Relaxed structures from a DFT study of AlH3(N(CH3)3) adsorbed on Al/Ni-terminated NiAl(110) precovered with 1.2 iPr-amd per nm²

They can include metastable forms and reference structures, such as a clean host or a free molecule. Learned potentials proposed many of the starting structures, and made any amorphous part.

A slab (Al57C19H46N5Ni56), relaxed in rev-vdW-DF2 with the first 56 atoms held:
183
Lattice="14.112 0 0 -4.704 11.6418 0 0 0 27.5" pbc="T T F"
Ni 0 0 6
Ni 7.056 0 6
Al 4.704 0.832 6
Al 11.76 0.832 6
Ni 2.352 1.663 6
Ni 9.408 1.663 6
Al 0 2.495 6
Al 7.056 2.495 6
Ni 4.704 3.326 6
Ni 11.76 3.326 6
Al 2.352 4.158 6
Al 9.408 4.158 6
Ni 0 4.989 6
Ni 7.056 4.989 6
Al -2.352 5.821 6
Al 4.704 5.821 6
Ni 2.352 6.652 6
Ni 9.408 6.652 6
Al 0 7.484 6
Al 7.056 7.484 6
Ni -2.352 8.316 6
Ni 4.704 8.316 6
Al 2.352 9.147 6
Al 9.408 9.147 6
Ni 0 9.979 6
Ni 7.056 9.979 6
Al -2.352 10.81 6
Al 4.704 10.81 6
Ni 3.528 0 8.037
Ni 10.584 0 8.037
Al 1.176 0.832 8.037
Al 8.232 0.832 8.037
Ni 5.88 1.663 8.037
Ni 12.936 1.663 8.037
Al 3.528 2.495 8.037
Al 10.584 2.495 8.037
Ni 1.176 3.326 8.037
Ni 8.232 3.326 8.037
Al -1.176 4.158 8.037
Al 5.88 4.158 8.037
Ni 3.528 4.989 8.037
Ni 10.584 4.989 8.037
Al 1.176 5.821 8.037
Al 8.232 5.821 8.037
Ni -1.176 6.652 8.037
Ni 5.88 6.652 8.037
Al 3.528 7.484 8.037
Al 10.584 7.484 8.037
Ni 1.176 8.316 8.037
Ni 8.232 8.316 8.037
Al -1.176 9.147 8.037
Al 5.88 9.147 8.037
Ni -3.528 9.979 8.037
Ni 3.528 9.979 8.037
Al 1.176 10.81 8.037
Al 8.232 10.81 8.037
Ni 7.078 0 10.025
Ni 2.347 1.659 10.022
Al 7.059 2.491 10.049
Ni 4.714 3.317 10.007
Ni 11.773 3.296 10.03
Al 9.412 4.156 10.049
Al -2.34 5.814 10.046
Al 4.714 5.831 10.039
Al -0.002 7.471 10.035
Al 7.041 7.48 10.047
Ni 4.675 8.323 10.048
Al 9.409 9.139 10.045
Ni -0.003 9.987 10.006
Ni 7.034 9.997 10.047
Al -2.349 10.806 10.05
Ni 14.103 0.018 10.065
Al 4.71 0.831 10.057
Al 11.757 0.828 10.132
Ni 9.422 1.646 10.057
Al -0.027 2.471 10.074
Al 2.368 4.164 10.068
Ni 0.032 4.971 10.055
Ni 7.08 5.003 10.068
Ni -2.374 8.294 10.063
Al 2.343 9.137 10.068
Al 4.734 10.831 10.093
Ni 9.407 6.647 10.162
Ni 2.357 6.651 10.196
Ni 1.185 3.287 11.928
Ni 3.605 5.008 11.944
Ni 10.61 4.994 11.932
Ni 1.108 8.291 11.946
Ni 8.207 8.297 11.928
Ni 3.519 9.995 11.942
Ni 5.883 1.661 11.984
Ni 8.216 3.337 11.955
Ni 5.859 6.638 11.982
Ni -1.146 6.654 11.963
Ni -3.507 9.944 11.968
Ni -1.155 11.636 11.982
Al 1.238 0.785 12.14
Al 3.548 2.491 12.133
Al 10.548 2.561 12.113
Al 5.881 4.146 12.139
Al -1.185 4.172 12.126
Al 5.87 9.099 12.132
Al -1.173 9.152 12.123
Al 8.279 10.731 12.08
Al 1.175 10.81 12.13
Al 8.211 0.858 12.165
Ni 12.986 1.606 12.224
Ni 5.899 11.63 12.273
Al 1.187 5.792 12.412
Al 8.256 5.832 12.48
Al 3.506 7.495 12.45
Al 10.563 7.464 12.472
H 13.35 1.729 13.728
H 5.696 11.39 13.811
H 1.417 3.608 13.971
H 3.24 9.616 14.082
Al 11.736 0.949 14.201
H 7.008 4.556 14.321
N 1.783 5.587 14.311
N 2.833 7.635 14.331
H -1.742 7.833 14.288
N 8.478 5.958 14.448
N 10.429 7.242 14.44
H 8.643 9.734 14.664
H 0.856 9.38 14.772
C 1.562 4.243 14.888
H 5.837 6.549 14.917
H -2.987 9.857 14.856
H 3.687 3.818 15.013
H -0.585 4.45 15.023
C 2.331 6.587 15.005
C 2.977 8.967 14.956
C 9.447 6.613 15.102
C -2.472 7.768 15.123
H 6.934 9.563 15.131
H 0.454 0.116 15.24
H 11.13 2.034 15.227
C 7.459 5.139 15.151
H 5.061 8.694 15.477
C 1.67 9.557 15.492
C 7.914 9.922 15.466
H 2.635 2.522 15.619
C 2.769 3.616 15.587
H 8.906 3.59 15.648
H 1.783 10.647 15.611
C 0.251 4.107 15.65
C 6.289 5.945 15.721
C -2.611 9.195 15.652
N 7.841 11.375 15.765
H 0.073 3.048 15.878
H -1.97 5.782 15.862
C 4.151 9.124 15.918
H -1.622 9.571 15.96
C 13.903 0.218 16.109
C 8.002 4.045 16.081
H 5.52 5.25 16.096
C -1.789 6.831 16.127
H -0.702 7.004 16.082
H 4.316 10.201 16.08
H 7.24 3.253 16.165
H -0.27 1.272 16.402
H 8.22 9.372 16.373
C 2.433 6.532 16.513
H 6.567 6.617 16.547
H 1.362 9.149 16.467
H -3.282 9.261 16.523
H 2.914 3.964 16.62
H 0.222 4.668 16.596
C 9.434 6.651 16.617
H 5.949 11.231 16.709
H 3.469 6.303 16.806
H 1.774 5.776 16.943
H 3.989 8.657 16.9
C 6.964 11.567 16.948
H 9.987 5.8 17.036
H 8.413 6.607 17.002
H 2.175 7.497 16.956
H 9.899 7.569 16.986
H -4.505 11.276 16.952
H 8.228 4.394 17.097
H 11.634 0.988 17.21
H -2.108 6.993 17.166
H 7.353 10.977 17.796

A slab (Al57C19H46N5Ni56), relaxed in rev-vdW-DF2 with the first 56 atoms held:
183
Lattice="14.112 0 0 -4.704 11.6418 0 0 0 27.5" pbc="T T F"
Ni 0 0 6
Ni 7.056 0 6
Al 4.704 0.832 6
Al 11.76 0.832 6
Ni 2.352 1.663 6
Ni 9.408 1.663 6
Al 0 2.495 6
Al 7.056 2.495 6
Ni 4.704 3.326 6
Ni 11.76 3.326 6
Al 2.352 4.158 6
Al 9.408 4.158 6
Ni 0 4.989 6
Ni 7.056 4.989 6
Al -2.352 5.821 6
Al 4.704 5.821 6
Ni 2.352 6.652 6
Ni 9.408 6.652 6
Al 0 7.484 6
Al 7.056 7.484 6
Ni -2.352 8.316 6
Ni 4.704 8.316 6
Al 2.352 9.147 6
Al 9.408 9.147 6
Ni 0 9.979 6
Ni 7.056 9.979 6
Al -2.352 10.81 6
Al 4.704 10.81 6
Ni 3.528 0 8.037
Ni 10.584 0 8.037
Al 1.176 0.832 8.037
Al 8.232 0.832 8.037
Ni 5.88 1.663 8.037
Ni 12.936 1.663 8.037
Al 3.528 2.495 8.037
Al 10.584 2.495 8.037
Ni 1.176 3.326 8.037
Ni 8.232 3.326 8.037
Al -1.176 4.158 8.037
Al 5.88 4.158 8.037
Ni 3.528 4.989 8.037
Ni 10.584 4.989 8.037
Al 1.176 5.821 8.037
Al 8.232 5.821 8.037
Ni -1.176 6.652 8.037
Ni 5.88 6.652 8.037
Al 3.528 7.484 8.037
Al 10.584 7.484 8.037
Ni 1.176 8.316 8.037
Ni 8.232 8.316 8.037
Al -1.176 9.147 8.037
Al 5.88 9.147 8.037
Ni -3.528 9.979 8.037
Ni 3.528 9.979 8.037
Al 1.176 10.81 8.037
Al 8.232 10.81 8.037
Ni 7.056 0.005 10.007
Al 4.695 0.819 10.043
Al -0.003 2.504 10.05
Ni 4.694 3.29 10.044
Al 2.349 4.154 10.043
Ni 0.008 5.016 10.042
Ni 7.076 4.976 10.042
Al 4.702 5.809 10.04
Al 0.007 7.486 10.047
Al 7.064 7.492 10.042
Ni -2.354 8.297 10.018
Al 9.41 9.149 10.038
Ni 0.001 9.971 10.003
Ni 7.059 9.986 10.01
Al 4.705 10.809 10.041
Ni 0.031 0.029 10.079
Al 11.759 0.834 10.05
Ni 9.388 1.683 10.075
Al 7.074 2.511 10.085
Ni 11.742 3.35 10.066
Al 9.408 4.162 10.132
Al 11.741 5.804 10.107
Ni 9.43 6.643 10.061
Ni 4.674 8.287 10.078
Al 2.354 9.147 10.053
Al -2.354 10.801 10.053
Ni 2.349 1.662 10.173
Ni 2.352 6.642 10.173
Ni 5.842 1.639 11.927
Ni 1.186 3.368 11.947
Ni 3.521 4.936 11.938
Ni 5.856 6.657 11.934
Ni 1.169 8.337 11.94
Ni -3.531 9.975 11.95
Ni -1.162 11.605 11.934
Ni 12.966 1.661 11.971
Ni -1.123 6.674 11.951
Ni 8.262 8.349 11.972
Ni 3.529 9.966 11.954
Ni 5.861 11.62 11.978
Al 8.206 0.777 12.131
Al 10.631 2.431 12.102
Al -1.126 4.149 12.127
Al 5.846 4.18 12.102
Al 8.179 5.902 12.089
Al 5.907 9.149 12.108
Al 8.211 10.819 12.121
Ni 8.217 3.303 12.231
Al 10.605 7.507 12.167
Al -1.174 9.144 12.184
Al 1.177 10.801 12.179
Ni 10.595 4.952 12.262
Al 3.526 7.462 12.439
Al 1.191 0.85 12.451
Al 3.488 2.467 12.471
Al 1.227 5.847 12.505
H 7.888 3.114 13.743
H 10.884 5.031 13.794
H 5.346 2.659 14.197
Al 9.229 4.308 14.181
H 4.969 8.681 14.204
H 9.431 11.013 14.228
N 1.461 0.797 14.412
N 3.414 2.069 14.413
H -0.463 5.388 14.361
N 3.385 7.424 14.408
N 1.413 6.181 14.455
H 10.486 1.372 14.726
H 12.996 1.345 15.023
H 5.936 6.62 14.993
C 2.463 1.393 15.072
C 4.674 2.494 15.069
H 0.808 3.549 15.089
H 4.129 4.591 15.091
H 8.565 5.427 15.131
C 2.393 6.839 15.092
C 4.461 8.205 15.068
C -4.219 11.548 15.085
H 8.783 1.316 15.244
C 0.244 5.634 15.182
H 5.255 0.421 15.406
H 11.871 3.279 15.354
H 3.171 9.925 15.391
H -2.725 10.008 15.443
C 9.794 1.623 15.543
H -0.525 7.635 15.547
C 13.433 0.641 15.749
C 5.564 7.363 15.715
H 6.486 1.617 15.842
N 9.816 3.084 15.806
C 4.591 3.854 15.766
C 5.405 1.408 15.872
C 0.554 4.294 15.86
C 4.007 9.414 15.896
H 9.739 9.58 15.942
C -3.636 10.4 15.919
H 5.607 4.211 16.005
C -0.545 6.646 16.03
H 6.41 8.018 15.979
H 4.847 10.125 15.952
H 7.95 11.555 16.032
H -1.6 6.333 16.073
C 11.188 3.487 16.189
H -0.32 3.931 16.421
H 11.203 4.564 16.407
H 10.091 1.076 16.455
C 2.517 1.308 16.582
H 7.865 3.123 16.637
H 1.4 4.349 16.56
H 5.25 6.835 16.628
C 2.371 6.957 16.602
H -0.392 1.2 16.653
H 4.014 3.832 16.704
H 3.051 0.405 16.909
H 5.107 1.356 16.928
C 8.893 3.372 16.933
H 1.844 7.876 16.898
H 3.711 9.17 16.925
H 1.51 1.273 17.004
H 3.028 2.178 17.002
H 3.385 7.006 17.004
H -3.411 10.673 16.959
H 11.517 2.926 17.082
H 1.862 6.114 17.069
H -0.186 6.746 17.063
H 8.935 4.438 17.18
H 9.178 2.764 17.809

A slab (Al57C19H46N5Ni56), relaxed in rev-vdW-DF2 with the first 56 atoms held:
183
Lattice="14.112 0 0 -4.704 11.6418 0 0 0 27.5" pbc="T T F"
Ni 0 0 6
Ni 7.056 0 6
Al 4.704 0.832 6
Al 11.76 0.832 6
Ni 2.352 1.663 6
Ni 9.408 1.663 6
Al 0 2.495 6
Al 7.056 2.495 6
Ni 4.704 3.326 6
Ni 11.76 3.326 6
Al 2.352 4.158 6
Al 9.408 4.158 6
Ni 0 4.989 6
Ni 7.056 4.989 6
Al -2.352 5.821 6
Al 4.704 5.821 6
Ni 2.352 6.652 6
Ni 9.408 6.652 6
Al 0 7.484 6
Al 7.056 7.484 6
Ni -2.352 8.316 6
Ni 4.704 8.316 6
Al 2.352 9.147 6
Al 9.408 9.147 6
Ni 0 9.979 6
Ni 7.056 9.979 6
Al -2.352 10.81 6
Al 4.704 10.81 6
Ni 3.528 0 8.037
Ni 10.584 0 8.037
Al 1.176 0.832 8.037
Al 8.232 0.832 8.037
Ni 5.88 1.663 8.037
Ni 12.936 1.663 8.037
Al 3.528 2.495 8.037
Al 10.584 2.495 8.037
Ni 1.176 3.326 8.037
Ni 8.232 3.326 8.037
Al -1.176 4.158 8.037
Al 5.88 4.158 8.037
Ni 3.528 4.989 8.037
Ni 10.584 4.989 8.037
Al 1.176 5.821 8.037
Al 8.232 5.821 8.037
Ni -1.176 6.652 8.037
Ni 5.88 6.652 8.037
Al 3.528 7.484 8.037
Al 10.584 7.484 8.037
Ni 1.176 8.316 8.037
Ni 8.232 8.316 8.037
Al -1.176 9.147 8.037
Al 5.88 9.147 8.037
Ni -3.528 9.979 8.037
Ni 3.528 9.979 8.037
Al 1.176 10.81 8.037
Al 8.232 10.81 8.037
Ni 7.08 0.002 10.021
Ni 2.346 1.659 10.022
Ni 4.715 3.319 10.005
Ni 11.766 3.299 10.029
Al 9.409 4.16 10.044
Ni 7.079 5.004 10.047
Al -2.349 5.812 10.05
Al -0.004 7.471 10.038
Al 7.044 7.478 10.046
Ni 0 9.99 10.004
Al -2.35 10.804 10.049
Ni 14.098 0.014 10.066
Al 4.71 0.833 10.055
Al 11.756 0.825 10.133
Ni 9.423 1.65 10.053
Al -0.03 2.469 10.07
Al 7.064 2.497 10.054
Al 2.366 4.163 10.067
Ni 0.028 4.972 10.059
Al 4.721 5.837 10.051
Ni 9.404 6.645 10.136
Ni -2.379 8.292 10.062
Ni 4.681 8.325 10.057
Al 2.347 9.139 10.069
Al 9.404 9.132 10.053
Ni 7.039 9.988 10.05
Al 4.739 10.834 10.094
Ni 2.36 6.652 10.191
Ni 1.174 3.285 11.924
Ni 3.603 4.999 11.94
Ni 10.572 5.009 11.947
Ni 1.109 8.298 11.943
Ni 8.207 8.256 11.95
Ni 3.528 9.997 11.943
Ni 5.883 1.664 11.976
Ni 8.225 3.38 11.968
Ni 5.913 6.636 12.004
Ni -1.164 6.653 11.963
Ni -3.511 9.938 11.965
Ni -1.154 11.638 11.978
Al 1.235 0.783 12.135
Al 8.212 0.864 12.148
Al 3.546 2.492 12.138
Al 10.546 2.57 12.104
Al -1.206 4.178 12.118
Al 5.884 4.156 12.126
Al 5.882 9.101 12.139
Al -1.17 9.154 12.11
Al 8.277 10.717 12.087
Al 1.179 10.815 12.131
Ni 12.984 1.61 12.216
Ni 5.903 11.64 12.285
Al 1.182 5.8 12.385
Al 3.521 7.485 12.418
Al 10.562 7.462 12.516
Al 8.265 5.828 12.688
H 13.363 1.734 13.716
H 5.705 11.425 13.83
H 1.307 3.635 13.957
H 3.28 9.6 14.05
Al 11.73 1.004 14.198
N 1.766 5.594 14.285
N 2.855 7.621 14.298
H -1.702 7.952 14.289
H 7.379 3.409 14.388
N 10.475 7.363 14.499
H 5.792 5.674 14.646
N 8.57 5.987 14.675
H 8.691 9.858 14.712
H -2.966 10.012 14.737
H 0.927 9.411 14.809
C 1.471 4.27 14.87
C 3.039 8.945 14.928
H -0.654 4.656 14.984
C 2.341 6.58 14.975
H 3.572 3.748 15.058
C -2.424 7.948 15.133
H 11.121 2.113 15.196
C 9.52 6.766 15.227
H 6.98 9.648 15.152
H 0.448 0.266 15.309
H 5.139 8.651 15.331
H 8.852 3.373 15.375
C 7.803 3.707 15.359
C 1.763 9.554 15.513
C 7.945 10.033 15.501
H 2.442 2.494 15.608
C 2.626 3.581 15.597
C 0.14 4.223 15.611
C 7.709 5.212 15.613
C 6.27 5.729 15.639
C -2.552 9.41 15.561
H 1.905 10.638 15.649
H -0.134 3.18 15.808
C 4.256 9.069 15.838
H -1.551 9.813 15.792
N 7.833 11.483 15.79
H -1.941 6.018 16.025
H 6.241 6.783 15.956
H 4.435 10.138 16.028
H 7.244 3.167 16.142
H -0.644 7.227 16.119
C 13.875 0.358 16.162
C -1.733 7.081 16.197
H 5.669 5.132 16.346
H -0.325 1.412 16.448
H 8.25 9.498 16.417
C 2.47 6.509 16.479
H 1.468 9.134 16.487
H -3.179 9.542 16.456
H 2.752 3.908 16.639
H 0.15 4.761 16.571
H 8.103 5.34 16.627
H 3.484 6.17 16.742
C 9.486 7.019 16.728
H 5.92 11.313 16.688
H 4.144 8.564 16.809
H 1.748 5.82 16.922
H 2.327 7.491 16.935
C 11.628 0.024 16.951
H 10.079 7.897 16.983
H -4.541 11.429 17.018
H 8.456 7.206 17.06
H 11.57 1.088 17.206
H -2.027 7.335 17.226
H 9.878 6.169 17.306
H 7.301 11.085 17.811

A slab (Al57C19H46N5Ni56), relaxed in rev-vdW-DF2 with the first 56 atoms held:
183
Lattice="14.112 0 0 -4.704 11.6418 0 0 0 27.5" pbc="T T F"
Ni 0 0 6
Ni 7.056 0 6
Al 4.704 0.832 6
Al 11.76 0.832 6
Ni 2.352 1.663 6
Ni 9.408 1.663 6
Al 0 2.495 6
Al 7.056 2.495 6
Ni 4.704 3.326 6
Ni 11.76 3.326 6
Al 2.352 4.158 6
Al 9.408 4.158 6
Ni 0 4.989 6
Ni 7.056 4.989 6
Al -2.352 5.821 6
Al 4.704 5.821 6
Ni 2.352 6.652 6
Ni 9.408 6.652 6
Al 0 7.484 6
Al 7.056 7.484 6
Ni -2.352 8.316 6
Ni 4.704 8.316 6
Al 2.352 9.147 6
Al 9.408 9.147 6
Ni 0 9.979 6
Ni 7.056 9.979 6
Al -2.352 10.81 6
Al 4.704 10.81 6
Ni 3.528 0 8.037
Ni 10.584 0 8.037
Al 1.176 0.832 8.037
Al 8.232 0.832 8.037
Ni 5.88 1.663 8.037
Ni 12.936 1.663 8.037
Al 3.528 2.495 8.037
Al 10.584 2.495 8.037
Ni 1.176 3.326 8.037
Ni 8.232 3.326 8.037
Al -1.176 4.158 8.037
Al 5.88 4.158 8.037
Ni 3.528 4.989 8.037
Ni 10.584 4.989 8.037
Al 1.176 5.821 8.037
Al 8.232 5.821 8.037
Ni -1.176 6.652 8.037
Ni 5.88 6.652 8.037
Al 3.528 7.484 8.037
Al 10.584 7.484 8.037
Ni 1.176 8.316 8.037
Ni 8.232 8.316 8.037
Al -1.176 9.147 8.037
Al 5.88 9.147 8.037
Ni -3.528 9.979 8.037
Ni 3.528 9.979 8.037
Al 1.176 10.81 8.037
Al 8.232 10.81 8.037
Ni 7.076 0.002 10.024
Ni 2.345 1.662 10.02
Ni 9.42 1.651 10.05
Ni 4.711 3.319 10.005
Ni 11.775 3.303 10.043
Al 9.411 4.162 10.044
Ni 7.078 5.005 10.046
Al -0.006 7.471 10.036
Al 7.043 7.481 10.043
Ni -0.001 9.989 10.004
Al -2.351 10.807 10.048
Ni 14.099 0.021 10.062
Al 4.708 0.832 10.055
Al 11.755 0.83 10.127
Al -0.025 2.477 10.074
Al 7.061 2.498 10.053
Al 2.363 4.165 10.066
Ni 0.026 4.976 10.055
Al -2.346 5.816 10.056
Al 4.716 5.836 10.051
Ni 9.404 6.648 10.142
Ni -2.378 8.294 10.069
Ni 4.675 8.324 10.059
Al 2.343 9.138 10.07
Al 9.405 9.137 10.053
Ni 7.04 9.996 10.05
Al 4.736 10.834 10.088
Ni 2.353 6.648 10.195
Ni 1.181 3.303 11.933
Ni 3.594 4.999 11.944
Ni 10.574 5.008 11.95
Ni 1.106 8.289 11.944
Ni 8.202 8.265 11.945
Ni 3.525 10.004 11.937
Ni 3.545 -0.001 11.979
Ni 5.878 1.664 11.975
Ni 8.221 3.381 11.964
Ni 5.908 6.638 11.997
Ni -1.15 6.66 11.971
Ni -3.508 9.949 11.965
Al 1.23 0.795 12.132
Al 8.21 0.868 12.147
Al 3.54 2.492 12.137
Al 10.537 2.571 12.101
Al -1.193 4.193 12.14
Al 5.881 4.158 12.118
Al 5.885 9.105 12.128
Al -1.167 9.16 12.114
Al 8.28 10.729 12.085
Al 1.173 10.811 12.137
Ni 12.971 1.632 12.205
Ni 5.902 11.636 12.267
Al 1.193 5.795 12.449
Al 3.523 7.487 12.41
Al 10.554 7.467 12.495
Al 8.257 5.83 12.675
H 13.296 1.862 13.701
H 5.726 11.392 13.808
H 3.258 9.639 13.982
H 1.338 3.662 14.093
Al 11.725 0.993 14.182
H -1.714 7.932 14.242
N 1.83 5.628 14.341
N 2.919 7.658 14.309
H 7.291 3.446 14.392
N 10.46 7.364 14.474
H 5.763 5.757 14.64
N 8.549 5.998 14.662
H 8.724 9.861 14.684
H -2.914 9.997 14.777
H 3.729 3.828 14.866
C 3.123 8.999 14.896
C 1.611 4.304 14.968
C 2.385 6.649 15.008
H 0.993 9.38 15.039
H 0.507 0.256 15.11
C -2.42 7.911 15.101
H 5.251 8.71 15.094
H 11.064 2.07 15.182
C 9.508 6.769 15.208
H -0.531 4.338 15.335
H 7.061 9.646 15.283
H 8.764 3.38 15.374
C 7.724 3.741 15.359
C 2.873 3.644 15.534
C 8.044 10.064 15.524
H 2.716 2.554 15.581
C 7.669 5.25 15.605
C 6.245 5.807 15.631
C -2.504 9.362 15.577
C 1.912 9.602 15.604
H 2.025 10.699 15.637
C 4.43 9.173 15.663
H -1.902 5.935 15.838
H -1.489 9.731 15.8
H 4.635 10.252 15.752
N 7.927 11.525 15.752
C 0.405 4.246 15.907
H 6.251 6.865 15.937
C -0.127 0.438 15.989
H -0.638 7.163 16.041
H 7.155 3.221 16.149
C -1.722 6.985 16.102
H -0.21 1.518 16.154
H 5.627 5.239 16.346
H 0.394 3.28 16.43
H 8.439 9.583 16.435
H 3.147 3.978 16.546
C 2.381 6.686 16.521
H -3.111 9.491 16.486
H 8.069 5.371 16.617
H 1.789 9.25 16.639
H 0.413 5.029 16.675
C 9.491 7.013 16.711
H 4.423 8.742 16.676
H 6.095 11.366 16.812
H 2.483 5.686 16.945
H 1.427 7.097 16.885
H 3.191 7.307 16.909
H -4.376 11.604 16.875
C 11.814 0.106 16.973
H 10.117 7.866 16.97
H -2.026 7.146 17.147
H 8.47 7.234 17.05
H 11.754 1.18 17.182
H 9.855 6.144 17.279
H 7.57 11.219 17.825

A slab (Al57C19H46N5Ni56), relaxed in rev-vdW-DF2 with the first 56 atoms held:
183
Lattice="14.112 0 0 -4.704 11.6418 0 0 0 27.5" pbc="T T F"
Ni 0 0 6
Ni 7.056 0 6
Al 4.704 0.832 6
Al 11.76 0.832 6
Ni 2.352 1.663 6
Ni 9.408 1.663 6
Al 0 2.495 6
Al 7.056 2.495 6
Ni 4.704 3.326 6
Ni 11.76 3.326 6
Al 2.352 4.158 6
Al 9.408 4.158 6
Ni 0 4.989 6
Ni 7.056 4.989 6
Al -2.352 5.821 6
Al 4.704 5.821 6
Ni 2.352 6.652 6
Ni 9.408 6.652 6
Al 0 7.484 6
Al 7.056 7.484 6
Ni -2.352 8.316 6
Ni 4.704 8.316 6
Al 2.352 9.147 6
Al 9.408 9.147 6
Ni 0 9.979 6
Ni 7.056 9.979 6
Al -2.352 10.81 6
Al 4.704 10.81 6
Ni 3.528 0 8.037
Ni 10.584 0 8.037
Al 1.176 0.832 8.037
Al 8.232 0.832 8.037
Ni 5.88 1.663 8.037
Ni 12.936 1.663 8.037
Al 3.528 2.495 8.037
Al 10.584 2.495 8.037
Ni 1.176 3.326 8.037
Ni 8.232 3.326 8.037
Al -1.176 4.158 8.037
Al 5.88 4.158 8.037
Ni 3.528 4.989 8.037
Ni 10.584 4.989 8.037
Al 1.176 5.821 8.037
Al 8.232 5.821 8.037
Ni -1.176 6.652 8.037
Ni 5.88 6.652 8.037
Al 3.528 7.484 8.037
Al 10.584 7.484 8.037
Ni 1.176 8.316 8.037
Ni 8.232 8.316 8.037
Al -1.176 9.147 8.037
Al 5.88 9.147 8.037
Ni -3.528 9.979 8.037
Ni 3.528 9.979 8.037
Al 1.176 10.81 8.037
Al 8.232 10.81 8.037
Al -0.002 2.494 10.049
Ni 0 5.001 10.006
Ni 7.057 5 10.012
Al 4.719 5.829 10.048
Ni 2.361 6.658 10.029
Ni 9.414 6.655 10.03
Ni -2.361 8.311 10.03
Ni 4.698 8.311 10.028
Al 2.339 9.142 10.047
Al 9.394 9.139 10.049
Ni -0.001 9.97 10.006
Ni 7.056 9.966 10.007
Ni 0.024 0.006 10.073
Ni 7.081 0.013 10.077
Al 4.709 0.834 10.053
Al 11.765 0.83 10.055
Al 7.053 2.497 10.057
Ni 4.682 3.319 10.075
Ni 11.736 3.314 10.074
Al 2.356 4.16 10.071
Al 9.41 4.157 10.065
Al -2.342 5.826 10.051
Al -0.001 7.485 10.064
Al 7.056 7.483 10.068
Al -2.354 10.812 10.075
Al 4.701 10.809 10.063
Ni 2.354 1.666 10.191
Ni 9.409 1.662 10.189
Ni 1.14 3.344 11.94
Ni 8.208 3.348 11.948
Ni 3.488 9.957 11.947
Ni -1.137 11.636 11.948
Ni 5.905 11.616 11.936
Ni 5.88 1.665 11.983
Ni 12.946 1.664 11.971
Ni 3.571 5.027 11.955
Ni 10.612 5.008 11.955
Ni -1.176 6.659 11.987
Ni 5.881 6.659 11.993
Ni 1.175 8.313 11.984
Ni 8.231 8.309 11.993
Ni -3.572 9.942 11.956
Al -1.154 4.166 12.137
Al 1.15 10.808 12.139
Al 8.206 10.805 12.149
Al 5.906 4.163 12.15
Al 1.179 5.827 12.157
Al 8.238 5.823 12.172
Al 3.528 7.491 12.188
Al 10.583 7.477 12.191
Al -1.18 9.147 12.158
Al 5.875 9.143 12.163
Al 1.188 0.842 12.403
Al 8.244 0.862 12.425
Al 3.522 2.491 12.421
Al 10.577 2.482 12.413
H 3.078 10.566 14.049
H 3.739 4.522 14.059
H -3.78 10.508 14.072
H 11.189 4.263 14.17
N 1.676 0.745 14.311
N 8.741 0.703 14.332
N 10.241 2.469 14.349
N 2.999 2.641 14.328
C 3.402 11.152 14.946
C 9.551 1.526 15.01
C 2.288 1.724 14.994
C 10.891 3.615 15.026
C 3.49 3.893 14.952
C -3.524 11.147 14.955
H 13.264 0.269 15.115
H 6.149 0.456 15.066
H 12.862 2.711 15.073
H 5.535 3.157 15.069
H -1.522 10.322 15.117
H 1.489 4.712 15.194
H 9.015 4.673 15.241
H 5.296 10.119 15.177
H 7.587 6.879 15.578
C 12.203 3.283 15.745
C 4.819 3.719 15.691
C 2.461 4.734 15.711
H 2.805 5.781 15.725
H 3.864 9.182 15.667
C 4.322 10.184 15.688
C -2.462 10.324 15.691
C 9.27 11.314 15.711
C 2.105 11.477 15.693
C 9.94 4.514 15.819
H 7.259 8.621 15.83
H -2.81 9.281 15.766
H 5.253 4.712 15.894
H 8.812 10.327 15.876
H 1.575 10.54 15.928
H -1.392 4.221 16.007
H 10.427 5.491 15.961
H 5.954 7.43 16.084
C 7.032 7.61 16.191
C 9.743 1.345 16.496
C 2.115 1.825 16.491
H 6.983 0.368 16.64
H -0.026 0.154 16.694
H 10.546 0.611 16.675
H 1.199 2.397 16.709
H 12.062 2.702 16.668
H 4.715 3.191 16.651
H 4.494 10.439 16.739
H -2.243 10.67 16.712
H 9.671 4.128 16.813
H 2.314 4.424 16.754
H 1.999 0.842 16.947
H 8.839 0.972 16.983
H 2.958 2.329 16.97
H 10.038 2.273 16.983
H 9.452 7.056 17.166
H 7.629 5.373 17.514
H 9.078 8.787 17.462
N 7.413 7.494 17.622
C 8.864 7.758 17.779
H 6.012 5.965 18.025
C 7.094 6.131 18.11
H 6.823 10.245 18.065
H 4.865 8.38 18.512
H 9.137 7.648 18.836
Al 6.382 8.857 18.765
H 7.385 6.048 19.165
H 7.019 8.551 20.209
